Relaxed structures: C2/c SrSiO3(100) on Fm-3m TbN(100)

1 cell of SrSiO3(100) on 6 of TbN(100), with [010] along [011]; the film is strained by −2.4% and −4.1% in the plane and +2.8% along its normal. The learned potential PET-MAD placed the film on the substrate, for up to three pairs of terminations. DFT then relaxed up to 6 Å on each side of the interface, with the rest of the substrate held and the rest of the film rigid, and the same atoms of each slab alone.

The interface (54 N, 72 O, 24 Si, 24 Sr and 54 Tb atoms), relaxed in r2SCAN+rVV10:
228
Lattice="6.9516 0 0 0 10.4274 0 0 0 60.48" pbc="T T F"
N 1.733 1.734 7.84
N 5.209 1.734 7.84
Tb 0 3.474 7.806
Tb 3.476 3.474 7.806
N 1.733 5.21 7.84
N 5.209 5.21 7.84
Tb 0 6.95 7.806
Tb 3.476 6.95 7.806
N 1.733 8.686 7.84
N 5.209 8.686 7.84
Tb 0 10.425 7.806
Tb 3.476 10.425 7.806
Tb 1.742 1.739 10.179
Tb 5.218 1.739 10.179
N 3.47 3.474 10.163
N 6.946 3.474 10.163
Tb 1.742 5.214 10.179
Tb 5.218 5.214 10.179
N 3.47 6.95 10.163
N 6.946 6.95 10.163
Tb 1.742 8.69 10.179
Tb 5.218 8.69 10.179
N 3.47 10.426 10.163
N 6.946 10.426 10.163
Tb 0 0 12.622
Tb 3.476 0 12.622
N 1.738 1.738 12.622
N 5.214 1.738 12.622
Tb 0 3.476 12.622
Tb 3.476 3.476 12.622
N 1.738 5.214 12.622
N 5.214 5.214 12.622
Tb 0 6.952 12.622
Tb 3.476 6.952 12.622
N 1.738 8.69 12.622
N 5.214 8.69 12.622
N 0 0 15.08
N 3.476 0 15.08
Tb 1.738 1.738 15.08
Tb 5.214 1.738 15.08
N 0 3.476 15.08
N 3.476 3.476 15.08
Tb 1.738 5.214 15.08
Tb 5.214 5.214 15.08
N 0 6.952 15.08
N 3.476 6.952 15.08
Tb 1.738 8.69 15.08
Tb 5.214 8.69 15.08
Tb 0 0 17.538
Tb 3.476 0 17.538
N 1.738 1.738 17.538
N 5.214 1.738 17.538
Tb 0 3.476 17.538
Tb 3.476 3.476 17.538
N 1.738 5.214 17.538
N 5.214 5.214 17.538
Tb 0 6.952 17.538
Tb 3.476 6.952 17.538
N 1.738 8.69 17.538
N 5.214 8.69 17.538
N 0 0 19.996
N 3.476 0 19.996
Tb 1.738 1.738 19.996
Tb 5.214 1.738 19.996
N 0 3.476 19.996
N 3.476 3.476 19.996
Tb 1.738 5.214 19.996
Tb 5.214 5.214 19.996
N 0 6.952 19.996
N 3.476 6.952 19.996
Tb 1.738 8.69 19.996
Tb 5.214 8.69 19.996
Tb 0 0 22.453
Tb 3.476 0 22.453
N 1.738 1.738 22.453
N 5.214 1.738 22.453
Tb 0 3.476 22.453
Tb 3.476 3.476 22.453
N 1.738 5.214 22.453
N 5.214 5.214 22.453
Tb 0 6.952 22.453
Tb 3.476 6.952 22.453
N 1.738 8.69 22.453
N 5.214 8.69 22.453
N 0.008 0.006 24.926
N 3.478 0.005 24.896
Tb 1.785 1.71 24.907
Tb 5.186 1.694 24.866
N 0.003 3.485 24.891
N 3.483 3.479 24.916
Tb 1.767 5.237 24.932
Tb 5.189 5.251 24.905
N 3.463 6.947 24.942
Tb 1.765 8.699 24.942
Tb 5.185 8.691 24.936
N 0.001 6.944 24.978
Tb 6.92 3.439 27.105
N 5.245 1.736 27.169
Tb 0.002 0.022 27.257
N 1.714 1.799 27.325
Tb 3.585 3.42 27.311
N 5.227 5.232 27.31
Tb 6.934 6.981 27.331
N 5.205 8.69 27.267
N 1.703 8.803 27.256
N 1.716 5.168 27.372
Tb 3.449 6.988 27.492
Tb 3.528 10.419 27.526
O 2.496 7.406 29.649
O 3.8 2.954 29.72
Sr 1.545 3.95 29.7
O 3.787 0.193 30.015
Si 3.545 1.643 30.603
Si 3.101 6.725 30.931
Sr 1.592 9.479 30.881
O 1.918 1.643 30.995
O 4.737 6.884 31.004
O 2.789 5.181 31.189
Sr 5.131 4.385 31.317
O 0.282 3.436 31.792
O 6.518 8.703 31.791
O 4.257 1.966 32.113
Si 5.756 7.394 32.212
Si 1.041 2.137 32.309
O 2.456 7.487 32.255
O 6.484 6.086 32.743
O 0.352 0.879 32.938
Sr 5.246 10.303 33.314
Sr 1.617 5.166 33.389
O 2.111 2.658 33.47
O 4.74 7.812 33.485
Si 3.764 2.655 33.59
O 4.205 4.182 33.631
Si 3.101 8.018 33.689
O 2.82 9.572 33.708
O 4.146 1.678 34.778
O 2.707 6.987 34.842
Sr 1.66 0.644 35.185
Sr 5.134 5.857 35.185
O 0.624 4.745 35.525
O 6.171 9.957 35.523
O 0.594 2.2 36.68
Si 0.248 3.741 36.692
O 6.199 7.415 36.678
Si 6.546 8.955 36.691
O 5.553 3.85 36.882
O 1.241 9.065 36.882
Sr 5.075 1.348 37.073
Sr 1.72 6.562 37.074
O 2.965 0.395 37.557
O 3.826 5.604 37.556
O 0.865 4.33 38.126
Si 4.559 4.331 38.125
Si 2.236 9.547 38.125
O 5.93 9.544 38.125
O 3.83 3.056 38.696
O 2.966 8.271 38.693
Sr 1.72 2.102 39.177
Sr 5.074 7.315 39.176
O 5.554 4.814 39.367
O 1.242 10.028 39.368
O 6.199 1.25 39.566
Si 0.249 4.923 39.558
O 0.596 6.463 39.565
Si 6.547 10.137 39.558
O 0.625 3.924 40.728
O 6.17 9.137 40.727
Sr 5.136 2.804 41.065
Sr 1.658 8.017 41.065
O 2.695 1.69 41.402
O 4.1 6.904 41.405
Si 3.07 0.688 42.571
O 4.07 4.36 42.559
Si 3.724 5.901 42.572
O 2.724 9.575 42.558
O 4.717 0.798 42.762
O 2.077 6.01 42.762
Sr 1.599 3.508 42.953
Sr 5.195 8.722 42.953
O 6.441 2.555 43.437
O 0.351 7.764 43.436
O 2.454 1.277 44.005
Si 5.712 1.279 44.005
Si 1.083 6.491 44.005
O 4.341 6.49 44.005
O 6.442 0.004 44.573
O 0.354 5.216 44.575
Sr 5.196 4.262 45.056
Sr 1.598 9.475 45.056
O 4.718 1.76 45.248
O 2.078 6.974 45.247
Si 3.071 1.869 45.437
O 2.724 3.41 45.446
Si 3.725 7.083 45.438
O 4.072 8.623 45.445
O 2.695 0.87 46.607
O 4.101 6.084 46.608
Sr 1.66 4.964 46.944
Sr 5.134 10.177 46.945
O 6.173 3.875 47.267
O 0.546 9.111 47.265
Si 6.57 2.877 48.442
O 0.602 6.571 48.409
Si 0.234 8.114 48.448
O 6.221 1.333 48.452
O 1.26 3.031 48.619
O 5.544 8.173 48.739
Sr 5.103 5.659 48.794
Sr 1.768 0.548 48.9
O 2.934 4.837 49.315
O 3.828 9.927 49.434
Si 2.277 3.49 49.876
O 5.991 3.525 49.855
O 0.899 8.701 49.854
Si 4.604 8.695 50.006
O 3.154 2.236 50.184
Sr 1.726 6.472 50.723
O 3.942 7.413 50.7
Sr 5.151 1.374 51.004
O 1.303 3.955 51.141
O 5.622 9.228 51.229
O 0.695 0.445 51.289
Si 6.603 4.071 51.329
O 6.351 5.672 51.258
Si 0.373 9.345 51.322
O 5.899 3.241 52.444
O 0.714 8.213 52.408
Sr 5.474 7.186 52.649

The strained slab of C2/c SrSiO3(100) alone (72 O, 24 Si and 24 Sr atoms), relaxed in r2SCAN+rVV10:
120
Lattice="6.9516 0 0 0 10.4274 0 0 0 38.4" pbc="T T F"
Sr 2.022 3.654 7.618
O 2.466 7.613 7.821
O 4.205 2.626 7.855
Si 3.871 1.497 8.946
Si 3.161 6.775 8.94
O 2.909 5.175 9.008
O 4.186 10.394 8.973
O 2.173 1.621 9.05
O 4.811 6.891 9.132
Sr 1.73 9.478 9.295
O 0.492 3.436 9.572
Sr 5.228 4.37 9.556
O 6.665 8.616 10.086
Si 1.152 2.151 10.266
O 4.4 2.14 10.412
O 2.547 7.317 10.411
Si 5.789 7.359 10.393
O 0.376 0.919 10.843
O 6.442 6.007 10.952
Sr 5.273 10.301 11.378
O 2.096 2.675 11.528
Sr 1.656 5.186 11.473
O 4.767 7.82 11.645
Si 3.737 2.729 11.818
Si 3.126 7.967 11.823
O 2.772 9.514 11.803
O 4.111 4.273 11.85
O 4.055 1.73 12.999
O 2.726 6.969 12.996
Sr 1.69 0.666 13.321
Sr 5.164 5.879 13.321
O 0.654 4.766 13.661
O 6.201 9.979 13.659
O 0.625 2.222 14.816
Si 0.279 3.763 14.828
O 6.23 7.437 14.815
Si 6.576 8.977 14.828
O 5.583 3.872 15.018
O 1.272 9.087 15.018
Sr 5.105 1.37 15.209
Sr 1.75 6.584 15.21
O 2.995 0.417 15.693
O 3.857 5.626 15.692
O 0.896 4.352 16.262
Si 4.589 4.353 16.261
Si 2.267 9.569 16.261
O 5.96 9.566 16.261
O 3.86 3.078 16.832
O 2.997 8.293 16.829
Sr 1.75 2.124 17.313
Sr 5.104 7.337 17.312
O 5.584 4.836 17.503
O 1.272 10.05 17.504
O 6.23 1.272 17.702
Si 0.28 4.945 17.694
O 0.626 6.485 17.701
Si 6.577 10.159 17.694
O 0.656 3.946 18.864
O 6.201 9.159 18.864
Sr 5.166 2.826 19.201
Sr 1.688 8.039 19.201
O 2.725 1.712 19.538
O 4.13 6.926 19.541
Si 3.1 0.71 20.707
O 4.1 4.382 20.695
Si 3.755 5.923 20.708
O 2.754 9.597 20.694
O 4.747 0.82 20.898
O 2.107 6.032 20.898
Sr 1.629 3.53 21.089
Sr 5.226 8.744 21.089
O 6.471 2.577 21.573
O 0.381 7.786 21.572
O 2.484 1.299 22.141
Si 5.742 1.301 22.141
Si 1.113 6.513 22.141
O 4.372 6.512 22.142
O 6.473 0.026 22.709
O 0.384 5.238 22.712
Sr 5.226 4.284 23.192
Sr 1.628 9.497 23.192
O 4.748 1.782 23.384
O 2.108 6.996 23.383
Si 3.101 1.891 23.573
O 2.754 3.432 23.582
Si 3.755 7.105 23.574
O 4.102 8.645 23.581
O 2.725 0.891 24.743
O 4.131 6.106 24.744
Sr 1.69 4.986 25.08
Sr 5.164 10.199 25.081
O 6.204 3.897 25.403
O 0.577 9.133 25.401
O 0.632 6.593 26.545
O 6.251 1.355 26.588
Si 6.6 2.899 26.578
Si 0.264 8.136 26.584
O 1.29 3.053 26.755
Sr 5.133 5.681 26.93
O 5.574 8.195 26.875
Sr 1.799 0.57 27.036
O 2.965 4.859 27.451
O 3.858 9.949 27.57
Si 2.307 3.511 28.012
O 6.021 3.547 27.991
O 0.929 8.723 27.99
Si 4.634 8.717 28.142
O 3.184 2.258 28.32
O 3.972 7.435 28.836
Sr 1.757 6.494 28.859
Sr 5.181 1.396 29.14
O 1.334 3.977 29.276
O 0.725 0.467 29.425
O 6.382 5.694 29.394
O 5.652 9.25 29.365
Si 6.633 4.093 29.465
Si 0.404 9.367 29.458
O 0.745 8.235 30.544
O 5.93 3.263 30.58
Sr 5.504 7.208 30.785
